Relaxed point defects in LuInO3 (P63cm)

Each is one defect in a periodic cell, named by the atoms that it adds and removes. Nearby atoms may have rearranged, and its site needn't be the most stable one. Unless it was free, the lattice is the bulk crystal's, which may come from another functional.

One interstitial In atom (In19Lu18O54, charge +1), loosely relaxed in r2SCAN:
91
Lattice="9.3028 5.3709 0 0 10.7419 0 0 0 12.1894" pbc="T T T"
Lu 9.268 5.372 0.044
Lu 6.224 10.744 0.017
Lu 3.094 5.373 0.07
Lu 3.099 1.806 0.464
Lu 0.007 3.592 0.507
Lu 6.209 3.591 0.493
Lu 0.008 7.153 0.507
Lu 6.209 7.155 0.492
Lu 3.098 8.938 0.464
O 1.866 10.742 1.128
O 2.157 3.763 1.229
O 2.155 6.979 1.228
O 5.274 9.121 1.176
O 8.09 10.743 1.238
O 5.271 12.366 1.179
O 4.984 5.373 1.253
O 8.365 7.001 1.252
O 8.366 14.486 1.253
O 3.043 1.813 2.893
O 6.191 3.578 2.943
O 6.192 7.168 2.943
O 3.044 8.929 2.891
O 0.033 3.568 2.967
O 0.032 7.178 2.972
In 5.208 8.972 3.241
In 1.925 10.74 3.178
In 5.207 12.517 3.243
In 2.089 3.583 3.35
In 5.159 5.373 3.35
In 2.088 7.162 3.351
In 8.249 7.189 3.359
In 8.374 10.743 3.35
In 8.248 14.3 3.36
O 3.094 5.373 3.816
O 9.233 5.374 3.779
O 6.387 10.748 3.841
In 4.051 10.74 4.913
O 5.372 5.372 5.43
O 8.162 7.345 5.445
O 5.006 8.744 5.435
O 5.005 12.74 5.437
O 8.161 14.142 5.446
O 1.974 3.414 5.466
O 1.972 7.327 5.469
O 2.074 10.722 5.459
O 8.573 10.739 5.482
Lu 3.094 5.371 6.148
Lu 9.242 5.371 6.161
Lu 6.495 10.743 6.25
Lu 0.035 3.571 6.626
Lu 6.196 3.597 6.596
Lu 6.197 7.147 6.596
Lu 0.031 7.168 6.625
Lu 3.016 1.966 6.779
Lu 3.011 8.783 6.773
O 4.268 10.745 7.212
O 7.387 5.372 7.348
O 0.915 1.626 7.387
O 4.039 3.789 7.39
O 1.256 5.372 7.374
O 4.038 6.956 7.389
O 0.91 9.112 7.389
O 7.175 9.086 7.357
O 7.174 12.4 7.358
O 0.007 3.587 9.042
O 0.006 7.154 9.044
O 6.208 7.169 9.038
O 6.209 14.318 9.037
O 3.105 1.807 9.066
O 3.102 8.938 9.064
In 7.226 5.373 9.45
In 4.138 10.743 9.409
In 1.012 1.795 9.487
In 4.159 3.606 9.492
In 1.043 5.371 9.467
In 4.158 7.14 9.49
In 1.01 8.949 9.488
In 7.257 8.937 9.471
In 7.256 12.551 9.472
O 6.204 10.744 9.807
O 3.106 5.373 9.915
O 9.286 5.373 9.894
O 1.125 1.986 11.527
O 4.251 3.409 11.536
O 0.819 5.373 11.521
O 7.01 5.373 11.516
O 4.249 7.334 11.535
O 1.125 8.758 11.527
O 7.35 8.773 11.521
O 3.938 10.743 11.479
O 7.348 12.714 11.522

One interstitial In atom (In19Lu18O54, charge +2, atomic moments summing to 0.7 μB), relaxed in r2SCAN:
91
Lattice="9.3028 5.3709 0 0 10.7419 0 0 0 12.1894" pbc="T T T"
Lu 3.149 5.371 0.076
Lu 9.228 5.37 0.068
Lu 9.293 8.949 0.546
Lu 9.295 12.533 0.544
Lu 6.221 3.61 0.556
Lu 6.221 7.129 0.555
O 2.22 3.628 1.158
O 2.223 7.113 1.158
O 1.956 10.746 1.195
O 4.992 5.37 1.303
O 8.366 6.995 1.302
O 5.302 9.145 1.311
O 8.103 10.74 1.276
O 5.307 12.335 1.315
O 8.366 14.487 1.301
In 4.016 10.742 1.725
O 0.06 3.595 2.948
O 0.062 7.146 2.947
O 6.231 3.621 2.987
O 6.231 7.121 2.986
O 3.191 9.108 3.177
O 3.192 12.382 3.175
In 2.146 3.529 3.27
In 2.146 7.217 3.271
In 5.164 5.371 3.416
In 8.282 7.216 3.406
In 1.833 10.745 3.405
In 8.318 10.743 3.394
In 8.282 14.266 3.406
In 5.29 8.86 3.502
In 5.291 12.623 3.504
O 3.085 5.372 3.736
O 6.225 10.741 3.817
O 9.154 5.371 3.865
O 1.956 3.424 5.366
O 1.956 7.316 5.368
O 2.161 10.743 5.439
O 5.329 5.37 5.505
O 8.166 7.351 5.49
O 5.13 8.785 5.534
O 8.457 10.741 5.474
O 5.13 12.695 5.536
O 8.168 14.13 5.491
Lu 3.063 5.371 6.131
Lu 9.272 5.371 6.214
Lu 6.229 10.741 6.227
Lu 3.07 1.792 6.394
Lu 3.071 8.95 6.392
Lu 0.011 3.602 6.609
Lu 0.012 7.139 6.609
Lu 6.213 7.161 6.657
Lu 6.213 14.321 6.657
O 1.041 1.643 7.345
O 3.951 3.656 7.348
O 1.234 5.371 7.35
O 3.951 7.086 7.348
O 1.043 9.101 7.346
O 7.431 5.371 7.387
O 7.151 9.116 7.378
O 4.176 10.741 7.383
O 7.152 12.366 7.378
O 6.19 3.589 9.041
O 6.191 7.153 9.042
O 9.295 8.963 9.032
O 9.297 12.521 9.032
In 0.964 1.781 9.393
In 4.127 3.62 9.398
In 4.127 7.12 9.397
In 0.967 8.962 9.394
In 4.144 10.742 9.44
In 1.017 5.371 9.472
In 7.201 5.37 9.495
In 7.242 8.93 9.461
In 7.243 12.553 9.461
O 3.072 1.795 9.716
O 3.075 8.945 9.718
O 3.074 5.37 9.9
O 9.268 5.371 9.871
O 6.202 10.741 9.861
O 0.927 1.979 11.482
O 4.353 3.539 11.495
O 4.354 7.199 11.494
O 0.929 8.765 11.484
O 7.338 8.779 11.544
O 7.339 12.703 11.544
O 0.836 5.371 11.563
O 7.047 5.369 11.577
O 4.059 10.742 11.663
Lu 2.98 1.976 12.063
Lu 2.985 8.762 12.063
Lu 6.402 10.741 12.141

O in place of one Lu atom (In18Lu17O55, charge +1, atomic moments summing to 1.8 μB), loosely relaxed in r2SCAN:
90
Lattice="9.3028 5.3709 0 0 10.7419 0 0 0 12.1894" pbc="T T T"
Lu 3.09 5.361 0.067
Lu 6.195 10.736 0.112
Lu 0.055 3.599 0.437
Lu 6.081 3.608 0.426
Lu 0.065 7.126 0.426
Lu 6.083 7.119 0.427
Lu 3.075 8.942 0.484
Lu 3.085 12.517 0.499
O 8.986 5.369 0.721
O 8.399 6.509 1.206
O 5.253 9.099 1.246
O 8.112 10.723 1.237
O 8.382 14.988 1.21
O 2.168 3.759 1.292
O 4.906 5.362 1.311
O 2.168 6.95 1.305
O 1.988 10.731 1.34
O 5.25 12.365 1.252
O 9.234 8.813 2.824
O 9.225 12.663 2.816
O 6.289 7.149 2.868
O 6.289 14.32 2.871
O 3.104 8.951 2.976
O 3.107 12.527 2.981
In 5.189 8.931 3.343
In 8.283 10.74 3.309
In 5.192 12.542 3.349
In 2.04 3.57 3.366
In 5.176 5.365 3.369
In 2.037 7.165 3.37
In 2.107 10.74 3.449
In 8.253 7.13 3.507
In 8.252 14.345 3.508
O 3.092 5.364 3.824
O 6.218 10.735 3.779
O 0.013 10.737 3.854
O 1.929 3.382 5.42
O 5.412 5.369 5.418
O 1.927 7.351 5.423
O 5.082 8.748 5.417
O 8.535 10.738 5.363
O 5.083 12.726 5.418
O 8.168 7.326 5.533
O 2.264 10.733 5.497
O 8.17 14.144 5.534
Lu 3.096 5.365 6.152
Lu 6.214 10.737 6.15
Lu 0.011 10.737 6.29
Lu 0.011 3.579 6.648
Lu 3.108 8.942 6.633
Lu 3.11 12.532 6.628
Lu 0.009 7.153 6.653
Lu 6.194 7.166 6.653
Lu 6.196 14.307 6.654
O 4.025 3.753 7.344
O 1.234 5.364 7.348
O 4.023 6.978 7.344
O 4.358 10.739 7.343
O 0.971 1.661 7.373
O 7.386 5.367 7.383
O 0.967 9.078 7.382
O 7.15 9.142 7.362
O 7.145 12.331 7.363
O 6.188 7.192 9.048
O 3.129 8.963 9.046
O 3.126 12.515 9.049
O 6.191 14.285 9.046
O 0.005 3.579 9.083
O 0 7.15 9.071
In 1.044 5.368 9.449
In 1.04 1.755 9.503
In 4.126 3.577 9.456
In 7.232 5.369 9.496
In 4.123 7.158 9.456
In 7.252 8.94 9.486
In 1.037 8.979 9.51
In 4.171 10.739 9.457
In 7.251 12.535 9.488
O 9.282 5.371 9.733
O 3.095 5.367 9.912
O 6.248 10.736 9.976
O 6.578 5.364 11.422
O 1.287 2.182 11.5
O 4.202 3.386 11.539
O 0.817 5.352 11.544
O 4.203 7.333 11.542
O 1.298 8.493 11.476
O 3.934 10.736 11.534
O 7.378 8.676 11.596
O 7.373 12.791 11.597

O in place of one Lu atom (In18Lu17O55, charge -1), loosely relaxed in r2SCAN:
90
Lattice="9.3028 5.3709 0 0 10.7419 0 0 0 12.1894" pbc="T T T"
Lu 3.086 5.371 0.068
Lu 6.181 10.741 0.093
Lu 0.052 3.583 0.424
Lu 6.11 3.628 0.426
Lu 6.107 7.111 0.425
Lu 0.054 7.159 0.422
Lu 3.063 1.768 0.5
Lu 3.063 8.972 0.501
O 8.96 5.364 0.816
O 5.263 9.105 1.241
O 8.1 10.74 1.216
O 5.262 12.377 1.241
O 2.149 3.782 1.3
O 4.904 5.369 1.307
O 8.241 6.566 1.28
O 2.149 6.956 1.3
O 2.183 10.742 1.344
O 8.259 14.889 1.271
O 6.241 7.159 2.925
O 9.23 8.851 2.855
O 9.23 12.623 2.858
O 6.244 14.324 2.924
O 3.123 1.853 3.049
O 3.123 8.885 3.046
In 5.181 8.935 3.344
In 8.269 10.737 3.295
In 5.181 12.549 3.343
In 2.028 3.59 3.368
In 5.157 5.37 3.364
In 2.029 7.148 3.367
In 8.265 7.097 3.428
In 2.139 10.739 3.382
In 8.269 14.38 3.427
O 3.086 5.369 3.844
O 6.207 10.742 3.777
O 0.059 10.74 3.872
O 1.937 3.408 5.436
O 5.393 5.37 5.421
O 1.937 7.332 5.434
O 5.1 8.765 5.43
O 8.521 10.74 5.363
O 5.101 12.719 5.428
O 8.171 7.337 5.475
O 2.303 10.74 5.461
O 8.171 14.145 5.476
Lu 6.22 10.74 6.143
Lu 3.094 5.37 6.166
Lu 0.027 10.74 6.245
Lu 0.01 3.577 6.629
Lu 0.01 7.162 6.629
Lu 6.205 7.162 6.629
Lu 3.116 8.945 6.602
Lu 3.116 12.535 6.602
Lu 6.205 14.319 6.629
O 4.037 3.757 7.338
O 1.221 5.37 7.346
O 7.403 5.37 7.346
O 4.037 6.983 7.34
O 7.158 9.14 7.344
O 4.365 10.742 7.329
O 7.158 12.341 7.344
O 0.97 1.654 7.351
O 0.969 9.085 7.351
O 0.006 3.582 9.047
O 0.005 7.159 9.047
O 6.199 7.194 9.014
O 3.131 8.964 9.011
O 3.13 12.52 9.011
O 6.199 14.288 9.014
In 4.176 10.742 9.43
In 1.044 1.757 9.497
In 4.135 3.578 9.458
In 1.035 5.371 9.45
In 7.246 5.37 9.478
In 4.134 7.163 9.459
In 7.258 8.94 9.465
In 1.045 8.982 9.497
In 7.257 12.541 9.465
O 9.292 5.369 9.699
O 3.088 5.37 9.892
O 6.26 10.74 9.938
O 1.306 2.274 11.449
O 6.5 5.37 11.361
O 1.312 8.459 11.445
O 4.207 3.403 11.53
O 0.794 5.368 11.536
O 4.206 7.335 11.528
O 3.969 10.742 11.489
O 7.367 8.692 11.56
O 7.366 12.787 11.56

O in place of one Lu atom (In18Lu17O55, charge -3), loosely relaxed in r2SCAN:
90
Lattice="9.3028 5.3709 0 0 10.7419 0 0 0 12.1894" pbc="T T T"
Lu 6.228 10.711 0.047
Lu 0.04 10.758 0.033
Lu 3.035 5.366 0.05
Lu 3.07 1.832 0.521
Lu 6.228 3.607 0.5
Lu 6.194 7.193 0.512
Lu 3.09 8.968 0.524
Lu 9.3 12.438 0.516
O 4.966 5.4 1.245
O 8.39 7.319 1.175
O 5.255 12.416 1.245
O 8.39 14.327 1.21
O 2.364 3.763 1.322
O 2.17 7.02 1.291
O 5.215 9.143 1.298
O 1.859 10.739 1.317
O 7.956 10.905 1.332
O 7.903 5.923 1.649
O 6.238 3.628 2.975
O 6.189 7.262 3.043
O 3.09 8.966 3.007
O 3.126 12.523 3.03
O 0.035 7.177 3.064
In 2.078 3.605 3.327
In 5.189 5.422 3.321
In 8.273 10.743 3.332
In 5.203 12.568 3.33
In 8.326 14.387 3.302
In 2.083 7.168 3.378
In 8.26 7.194 3.414
In 5.147 9.016 3.385
In 2.09 10.763 3.4
O 0.012 3.586 3.611
O 3.129 5.403 3.836
O 6.193 10.773 3.845
O 0.054 0.047 3.89
O 2.093 3.424 5.44
O 5.389 5.41 5.414
O 8.431 10.851 5.444
O 5.088 12.74 5.421
O 8.191 14.188 5.405
O 8.116 7.273 5.497
O 1.997 7.373 5.456
O 5.062 8.804 5.463
O 2.319 10.755 5.471
Lu 0.006 0.022 6.187
Lu 3.129 5.381 6.16
Lu 6.224 10.786 6.169
Lu 0.016 3.607 6.402
Lu 3.134 1.817 6.596
Lu 6.222 3.609 6.569
Lu 0.011 7.195 6.567
Lu 6.197 7.185 6.604
Lu 3.119 8.977 6.632
O 0.951 1.682 7.307
O 4.092 3.774 7.329
O 1.218 5.364 7.29
O 7.42 5.366 7.328
O 0.964 9.15 7.348
O 7.185 9.149 7.306
O 7.151 12.429 7.32
O 4.028 7.017 7.359
O 4.355 10.755 7.36
O 3.127 1.813 8.97
O 0.008 3.594 9.036
O 6.217 3.597 9.01
O 0.02 7.188 8.958
O 6.198 7.181 8.958
O 3.115 8.974 9.055
In 1.038 1.801 9.419
In 4.166 3.576 9.437
In 1.064 5.379 9.394
In 7.212 5.399 9.422
In 7.242 8.992 9.412
In 7.271 12.575 9.428
In 4.159 7.184 9.477
In 1.041 8.958 9.458
In 4.138 10.779 9.476
O 3.161 5.362 9.814
O 9.26 5.36 9.802
O 6.213 10.824 9.804
O 1.366 1.642 11.404
O 0.981 5.671 11.392
O 6.911 8.76 11.39
O 4.263 3.4 11.495
O 7.003 5.393 11.466
O 4.177 7.332 11.545
O 1.148 8.859 11.524
O 3.976 10.721 11.542
O 7.34 12.731 11.481

O in place of one Lu atom (In18Lu17O55, charge -5), loosely relaxed in r2SCAN:
90
Lattice="9.3028 5.3709 0 0 10.7419 0 0 0 12.1894" pbc="T T T"
Lu 3.113 5.317 0.105
Lu 6.177 10.775 0.102
Lu 9.27 8.79 0.342
Lu 6.3 7.115 0.411
Lu 0.007 7.163 0.526
Lu 3.074 8.943 0.526
Lu 3.084 12.501 0.557
Lu 6.237 14.327 0.557
O 2.159 3.751 1.342
O 4.944 5.361 1.35
O 2.179 6.944 1.317
O 8.273 7.139 1.334
O 5.216 9.111 1.305
O 2.092 10.716 1.341
O 8.101 10.753 1.295
O 5.258 12.379 1.345
O 8.281 14.283 1.34
O 3.103 1.799 3.097
O 0.012 3.568 3.114
O 6.193 3.586 3.094
O 0.03 7.126 3.096
O 6.19 7.141 3.081
O 3.098 8.899 3.091
In 2.057 3.571 3.411
In 5.171 5.369 3.416
In 2.088 7.108 3.384
In 8.277 7.136 3.396
In 5.172 8.933 3.37
In 2.057 10.721 3.395
In 8.272 10.714 3.362
In 5.167 12.536 3.425
In 8.29 14.317 3.394
O 3.117 5.332 3.862
O 0.007 10.725 3.904
O 6.201 10.732 3.852
O 2 7.279 5.434
O 1.996 3.403 5.491
O 5.359 5.349 5.491
O 8.162 7.332 5.485
O 5.088 8.756 5.453
O 2.302 10.734 5.478
O 8.471 10.715 5.452
O 5.071 12.705 5.493
O 8.157 14.123 5.48
Lu 3.116 5.344 6.187
Lu 6.226 10.702 6.2
Lu 0.019 10.704 6.379
Lu 0.012 3.575 6.641
Lu 0.02 7.123 6.589
Lu 3.124 8.911 6.592
Lu 6.202 7.146 6.651
Lu 3.1 12.521 6.663
Lu 6.214 14.325 6.67
O 0.97 1.678 7.345
O 1.268 5.407 7.339
O 3.99 6.972 7.349
O 1.035 8.95 7.27
O 4.347 10.715 7.342
O 7.147 12.34 7.345
O 4.051 3.733 7.412
O 7.367 5.374 7.358
O 7.15 9.096 7.379
O 0.06 3.687 8.923
O 6.088 7.162 8.94
O 3.16 8.941 9.016
O 3.101 12.486 9.024
O 9.281 12.481 9.011
O 6.25 14.316 9.038
O 0.117 10.543 9.179
In 4.178 3.511 9.534
In 1.071 5.37 9.477
In 4.122 7.127 9.489
In 1.101 8.836 9.476
In 7.325 8.803 9.547
In 4.165 10.73 9.455
In 7.231 12.508 9.457
In 0.908 1.738 9.556
In 7.36 5.474 9.586
O 6.231 10.699 9.849
O 3.129 5.319 9.929
O 8.311 7.151 10.48
O 1.536 2.367 11.407
O 6.49 5.255 11.431
O 1.333 8.417 11.442
O 0.814 5.352 11.539
O 3.964 10.732 11.526
O 7.322 12.674 11.529
O 4.278 3.339 11.59
O 4.236 7.331 11.553
O 7.176 8.99 11.661

O in place of one Lu atom (In18Lu17O55, charge +2, atomic moments summing to 0.9 μB), loosely relaxed in r2SCAN:
90
Lattice="9.3028 5.3709 0 0 10.7419 0 0 0 12.1894" pbc="T T T"
Lu 3.085 5.369 0.057
Lu 6.183 10.736 0.111
Lu 0.037 3.618 0.426
Lu 6.07 3.607 0.41
Lu 0.044 7.12 0.426
Lu 6.073 7.117 0.421
Lu 3.094 8.934 0.495
Lu 3.096 12.526 0.488
O 9.007 5.375 0.7
O 8.416 6.518 1.181
O 5.246 9.102 1.247
O 8.112 10.738 1.23
O 5.241 12.369 1.246
O 8.398 14.989 1.182
O 2.149 3.759 1.279
O 4.891 5.361 1.308
O 2.152 6.959 1.287
O 2.009 10.731 1.332
O 9.222 8.816 2.823
O 9.224 12.651 2.823
O 6.284 7.14 2.861
O 6.284 14.317 2.857
O 3.1 8.943 2.966
O 3.098 12.514 2.963
In 8.278 10.735 3.314
In 2.022 3.555 3.365
In 5.165 5.358 3.365
In 2.028 7.157 3.364
In 5.19 8.922 3.351
In 5.188 12.539 3.352
In 8.244 7.128 3.507
In 2.104 10.727 3.458
In 8.243 14.334 3.508
O 3.069 5.35 3.811
O 0.013 10.731 3.813
O 6.214 10.733 3.768
O 1.936 3.369 5.426
O 5.406 5.363 5.414
O 1.936 7.35 5.421
O 5.089 8.75 5.42
O 8.533 10.734 5.366
O 5.088 12.719 5.42
O 8.176 7.319 5.531
O 2.266 10.735 5.498
O 8.174 14.148 5.531
Lu 3.097 5.364 6.153
Lu 6.22 10.733 6.153
Lu 0.007 10.732 6.273
Lu 0.009 3.579 6.647
Lu 3.115 8.936 6.631
Lu 3.121 12.529 6.63
Lu 0.011 7.153 6.65
Lu 6.199 7.157 6.654
Lu 6.201 14.309 6.656
O 4.03 3.747 7.341
O 1.225 5.364 7.344
O 4.029 6.978 7.344
O 4.356 10.733 7.346
O 0.968 1.648 7.381
O 7.399 5.363 7.385
O 0.965 9.085 7.383
O 7.159 9.135 7.366
O 7.158 12.331 7.368
O 0.015 3.572 9.098
O 0.015 7.168 9.105
O 6.198 7.184 9.06
O 3.12 8.962 9.067
O 3.125 12.515 9.063
O 6.197 14.29 9.061
In 4.132 3.584 9.449
In 1.048 5.371 9.439
In 1.047 1.758 9.504
In 7.246 5.367 9.501
In 4.131 7.155 9.452
In 7.255 8.938 9.485
In 1.04 8.992 9.509
In 4.178 10.737 9.456
In 7.255 12.535 9.487
O 9.299 5.385 9.841
O 3.096 5.369 9.908
O 6.25 10.735 9.982
O 6.558 5.367 11.425
O 1.299 2.211 11.506
O 4.194 3.392 11.54
O 0.813 5.367 11.539
O 4.198 7.337 11.542
O 1.29 8.545 11.51
O 3.94 10.738 11.543
O 7.373 8.669 11.599
O 7.372 12.8 11.599

O in place of one Lu atom (In18Lu17O55, charge -2, atomic moments summing to 0.9 μB), loosely relaxed in r2SCAN:
90
Lattice="9.3028 5.3709 0 0 10.7419 0 0 0 12.1894" pbc="T T T"
Lu 3.025 5.358 0.074
Lu 6.208 10.753 0.065
Lu 3.087 1.819 0.532
Lu 6.202 3.598 0.502
Lu 6.111 7.204 0.466
Lu 3.096 8.968 0.539
Lu 9.288 12.494 0.535
O 8.559 7.785 0.61
O 5.001 5.401 1.247
O 5.236 12.403 1.249
O 8.382 14.511 1.249
O 2.436 3.748 1.334
O 2.177 7.025 1.303
O 5.223 9.129 1.305
O 1.875 10.713 1.303
O 7.898 11.021 1.345
O 8.433 6.673 1.448
O 6.244 7.185 2.949
O 6.207 3.587 2.971
O 3.105 8.957 3.028
O 0.036 7.183 3.054
O 3.094 12.49 3.066
In 2.056 3.581 3.335
In 5.169 5.383 3.336
O 9.29 8.946 3.251
In 8.269 10.741 3.333
In 5.172 12.524 3.341
In 8.279 14.335 3.342
In 2.087 7.159 3.393
In 5.172 8.958 3.388
In 2.042 10.73 3.393
In 8.248 7.22 3.528
O 3.12 5.376 3.838
O 6.187 10.741 3.849
O 9.277 5.397 3.858
O 1.986 3.414 5.449
O 5.396 5.4 5.416
O 8.464 10.762 5.449
O 5.077 12.718 5.428
O 8.172 14.155 5.432
O 1.974 7.335 5.469
O 5.075 8.748 5.457
O 2.266 10.727 5.47
O 8.148 7.322 5.565
Lu 3.103 5.367 6.158
Lu 6.209 10.759 6.16
Lu 9.3 16.1 6.193
Lu 0.016 3.603 6.596
Lu 6.207 3.59 6.584
Lu 6.183 7.155 6.641
Lu 3.108 8.949 6.619
Lu 3.12 12.535 6.582
Lu 9.298 12.534 6.588
O 0.949 1.64 7.338
O 4.066 3.76 7.321
O 0.956 9.115 7.346
O 4.34 10.721 7.349
O 7.133 12.392 7.328
O 1.225 5.362 7.36
O 7.411 5.354 7.351
O 4.021 6.99 7.366
O 7.149 9.139 7.352
O 6.198 3.598 9.025
O 6.187 7.164 9.01
O 3.142 12.534 8.951
O 9.297 12.544 8.977
O 9.301 8.943 9.08
O 3.115 8.957 9.057
In 1.054 1.775 9.422
In 4.141 3.569 9.436
In 1.043 8.925 9.444
In 7.225 8.986 9.433
In 7.252 12.575 9.437
In 1.033 5.377 9.467
In 7.204 5.383 9.458
In 4.13 7.159 9.475
In 4.137 10.76 9.478
O 3.132 5.35 9.849
O 6.215 10.816 9.84
O 9.261 16.072 9.789
O 1.434 1.582 11.383
O 6.911 8.772 11.422
O 4.27 3.394 11.494
O 7.047 5.417 11.533
O 0.947 5.672 11.461
O 4.196 7.327 11.547
O 1.164 8.819 11.514
O 3.98 10.698 11.545
O 7.345 12.784 11.495
Lu 0.1 10.691 12.127

O in place of one Lu atom (In18Lu17O55, charge -4, atomic moments summing to 0.9 μB), loosely relaxed in r2SCAN:
90
Lattice="9.3028 5.3709 0 0 10.7419 0 0 0 12.1894" pbc="T T T"
Lu 3.127 5.324 0.095
Lu 6.196 10.748 0.097
Lu 0.029 3.459 0.439
Lu 6.297 7.074 0.43
Lu 0.023 7.154 0.519
Lu 3.093 8.925 0.519
Lu 3.099 12.491 0.544
Lu 6.233 14.3 0.543
O 4.957 5.353 1.349
O 2.198 6.931 1.33
O 8.283 7.136 1.325
O 5.271 9.083 1.284
O 2.101 10.705 1.316
O 8.104 10.719 1.286
O 5.278 12.338 1.325
O 8.281 14.279 1.315
O 2.188 3.755 1.352
O 3.11 1.794 3.073
O 0.029 3.571 3.079
O 0.035 7.119 3.063
O 6.194 7.128 3.079
O 3.117 8.897 3.063
O 6.187 14.313 3.073
In 2.077 3.572 3.416
In 5.166 5.356 3.414
In 2.09 7.117 3.395
In 8.281 7.137 3.371
In 5.184 8.927 3.361
In 2.071 10.713 3.366
In 8.277 10.715 3.362
In 5.17 12.521 3.409
In 8.286 14.302 3.366
O 6.208 10.725 3.849
O 3.114 5.343 3.9
O 0.01 10.718 3.874
O 1.981 3.392 5.494
O 5.371 5.348 5.493
O 1.97 7.323 5.453
O 8.175 7.321 5.462
O 5.072 8.76 5.452
O 2.28 10.739 5.46
O 8.478 10.727 5.453
O 5.066 12.704 5.482
O 8.16 14.133 5.461
Lu 3.11 5.349 6.214
Lu 6.211 10.72 6.187
Lu 0.004 10.731 6.258
Lu 0.015 3.576 6.632
Lu 0.013 7.146 6.61
Lu 6.194 7.143 6.63
Lu 3.103 8.93 6.609
Lu 3.089 12.52 6.662
Lu 6.214 14.323 6.662
O 3.993 6.984 7.349
O 0.976 9.047 7.331
O 7.149 9.098 7.334
O 4.337 10.726 7.343
O 7.144 12.344 7.344
O 0.941 1.64 7.374
O 4.045 3.731 7.399
O 1.254 5.402 7.35
O 7.408 5.373 7.372
O 0.038 3.662 8.941
O 6.107 7.167 8.937
O 3.133 8.949 9.013
O 3.099 12.495 9.026
O 9.285 12.501 9.014
O 6.232 14.303 9.025
In 4.166 3.524 9.527
In 1.053 5.376 9.49
In 4.116 7.144 9.488
In 1.065 8.893 9.499
In 7.29 8.853 9.46
In 4.149 10.73 9.455
In 7.235 12.511 9.456
In 0.944 1.778 9.564
In 7.286 5.438 9.561
O 0.062 10.629 9.569
O 6.229 10.69 9.846
O 3.121 5.331 9.915
O 8.236 7.205 10.633
O 1.525 2.386 11.42
O 6.466 5.239 11.416
O 1.384 8.343 11.425
O 0.823 5.34 11.548
O 4.264 7.326 11.546
O 3.988 10.721 11.524
O 7.324 12.646 11.524
O 4.276 3.328 11.58
O 7.259 8.92 11.597

O in place of one In atom (In17Lu18O55, charge +1, atomic moments summing to 1.7 μB), loosely relaxed in r2SCAN:
90
Lattice="9.3028 5.3709 0 0 10.7419 0 0 0 12.1894" pbc="T T T"
Lu 9.234 5.393 0.034
Lu 3.109 5.386 0.09
Lu 6.198 10.762 0.066
Lu 3.118 8.953 0.389
Lu 6.203 3.587 0.535
Lu 6.201 7.166 0.54
Lu 9.297 8.966 0.509
Lu 9.288 12.563 0.517
Lu 3.117 1.847 0.559
O 1.918 10.738 1.099
O 2.126 3.8 1.236
O 8.366 7.01 1.237
O 5.296 12.376 1.23
O 8.368 14.507 1.239
O 4.985 5.386 1.268
O 2.237 7.12 1.332
O 5.162 9.123 1.313
O 8.07 10.748 1.256
O 3.112 1.832 2.841
O 6.224 7.172 2.966
O 9.295 8.954 2.968
O 9.281 12.537 2.954
O 6.205 14.315 2.967
O 2.978 9.195 3.222
In 5.115 12.533 3.345
In 2.065 3.524 3.356
In 5.171 5.369 3.371
In 2.013 7.141 3.395
In 8.326 7.124 3.363
In 5.222 8.968 3.386
In 8.263 10.741 3.365
In 8.285 14.362 3.366
O 3.082 5.362 3.791
O 2.376 10.397 3.764
O 6.197 10.764 3.823
O 9.218 5.365 3.912
O 2.477 10.483 5.124
O 1.972 3.404 5.448
O 5.361 5.361 5.444
O 1.974 7.314 5.445
O 5.059 8.739 5.433
O 8.471 10.738 5.447
O 5.037 12.714 5.439
O 8.143 7.373 5.463
O 8.142 14.091 5.464
Lu 3.092 5.345 6.141
Lu 9.196 5.357 6.14
Lu 6.183 10.746 6.162
Lu 3.142 1.894 6.635
Lu 6.216 7.153 6.598
Lu 9.291 8.948 6.598
Lu 9.28 12.521 6.601
Lu 6.199 14.306 6.59
Lu 3.151 8.819 6.664
O 0.996 1.558 7.287
O 7.407 5.356 7.342
O 1.001 9.156 7.286
O 4.218 10.729 7.284
O 4.035 3.745 7.373
O 1.225 5.368 7.356
O 4.047 6.952 7.366
O 7.114 9.132 7.362
O 7.11 12.345 7.363
O 0.004 3.563 9.04
O 0.002 7.187 9.017
O 6.214 7.161 9.045
O 3.118 1.813 9.05
O 6.199 3.582 9.057
O 3.121 8.923 9.072
In 1.046 1.778 9.429
In 1.034 8.973 9.411
In 4.124 10.749 9.418
In 4.143 3.594 9.493
In 1.028 5.379 9.457
In 7.221 5.369 9.454
In 4.158 7.13 9.468
In 7.232 8.958 9.464
In 7.237 12.536 9.46
O 3.092 5.374 9.918
O 9.287 5.375 9.872
O 6.177 10.752 9.887
O 1.135 1.969 11.517
O 0.832 5.43 11.54
O 7.019 5.394 11.533
O 4.255 7.342 11.532
O 1.139 8.788 11.499
O 7.301 8.795 11.545
O 3.909 10.765 11.507
O 7.35 12.708 11.531
O 4.241 3.446 11.563
